Relaxed structures: LuBiO4

In LuBiO4, every Bi atom was replaced by P, As or Sb. Each began in the structure of LuBiO4, and the atoms and the lattice relaxed within its symmetry.

LuBiO4 (P2/c), relaxed in AM05 (VASP):
{"group": "P2/c", "cell": {"a": 5.219, "b": 5.431, "c": 5.402, "beta": 94.48}, "sites": [["Bi", "2f", 0.5, 0.2825, 0.25], ["Lu", "2e", 0, 0.235, 0.75], ["O", "4g", 0.2396, 0.0501, 0.0622], ["O", "4g", 0.2481, 0.4561, 0.4833]]}

LuPO4 (P4/nbm), relaxed in AM05 (VASP):
{"group": "P4/nbm", "origin": 2, "cell": {"a": 5.345, "c": 4.374}, "sites": [["Lu", "2a", 0.25, 0.25, 0], ["O", "8m", 0.0915, 0.5915, 0.271], ["P", "2d", 0.25, 0.75, 0.5]]}

LuPO4 (started in P4/nbm), relaxed in HSE06 (our DFT code):
{"group": "P2/c", "cell": {"a": 4.369, "b": 5.366, "c": 5.367, "beta": 90.01}, "sites": [["Lu", "2e", 0, 0.25, 0.75], ["O", "4g", 0.273, 0.407, 0.407], ["O", "4g", 0.273, 0.093, 0.093], ["P", "2f", 0.5, 0.25, 0.25]]}

LuAsO4 (P4/nbm), relaxed in AM05 (VASP):
{"group": "P4/nbm", "origin": 2, "cell": {"a": 5.356, "c": 4.668}, "sites": [["As", "2d", 0.25, 0.75, 0.5], ["Lu", "2a", 0.25, 0.25, 0], ["O", "8m", 0.0771, 0.5771, 0.2578]]}

LuAsO4 (P4/nbm), relaxed in HSE06 (our DFT code):
{"group": "P4/nbm", "origin": 2, "cell": {"a": 5.374, "c": 4.642}, "sites": [["As", "2d", 0.25, 0.75, 0.5], ["Lu", "2a", 0.25, 0.25, 0], ["O", "8m", 0.0803, 0.5803, 0.2608]]}

LuSbO4 (P2/c), relaxed in AM05 (VASP):
{"group": "P2/c", "cell": {"a": 5.029, "b": 5.657, "c": 5.292, "beta": 94.97}, "sites": [["Lu", "2e", 0, 0.1893, 0.75], ["O", "4g", 0.2403, 0.108, 0.103], ["O", "4g", 0.2823, 0.4101, 0.5465], ["Sb", "2f", 0.5, 0.3321, 0.25]]}

LuSbO4 (P2/c), relaxed in HSE06 (our DFT code):
{"group": "P2/c", "cell": {"a": 5.001, "b": 5.691, "c": 5.282, "beta": 94.48}, "sites": [["Lu", "2e", 0, 0.1846, 0.75], ["O", "4g", 0.2417, 0.1155, 0.1057], ["O", "4g", 0.2871, 0.4068, 0.5508], ["Sb", "2f", 0.5, 0.3357, 0.25]]}

LuSbO4 (P2/c), held on the lattice of LuBiO4, relaxed in PBEsol (our DFT code):
{"group": "P2/c", "cell": {"a": 5.175, "b": 5.39, "c": 5.386, "beta": 91.63}, "sites": [["Lu", "2e", 0, 0.2351, 0.75], ["O", "4g", 0.2491, 0.0682, 0.0753], ["O", "4g", 0.2565, 0.4457, 0.4644], ["Sb", "2f", 0.5, 0.277, 0.25]]}

LuSbO4 (P2/c), held on the lattice of LuBiO4, relaxed in AM05 (VASP) (doubtful: this method may have relaxed the cell to another structure than the given one):
{"group": "P2/c", "cell": {"a": 5.22, "b": 5.434, "c": 5.402, "beta": 94.51}, "sites": [["Lu", "2e", 0, 0.1945, 0.75], ["O", "4g", 0.2385, 0.1057, 0.101], ["O", "4g", 0.2869, 0.4093, 0.5428], ["Sb", "2f", 0.5, 0.3281, 0.25]]}

LuSbO4 (P2/c), held on the lattice of LuBiO4, relaxed in r2SCAN (VASP):
{"group": "P2/c", "cell": {"a": 5.189, "b": 5.418, "c": 5.419, "beta": 90.36}, "sites": [["Lu", "2e", 0, 0.2464, 0.75], ["O", "4g", 0.253, 0.0627, 0.0651], ["O", "4g", 0.2546, 0.441, 0.4436], ["Sb", "2f", 0.5, 0.2563, 0.25]]}
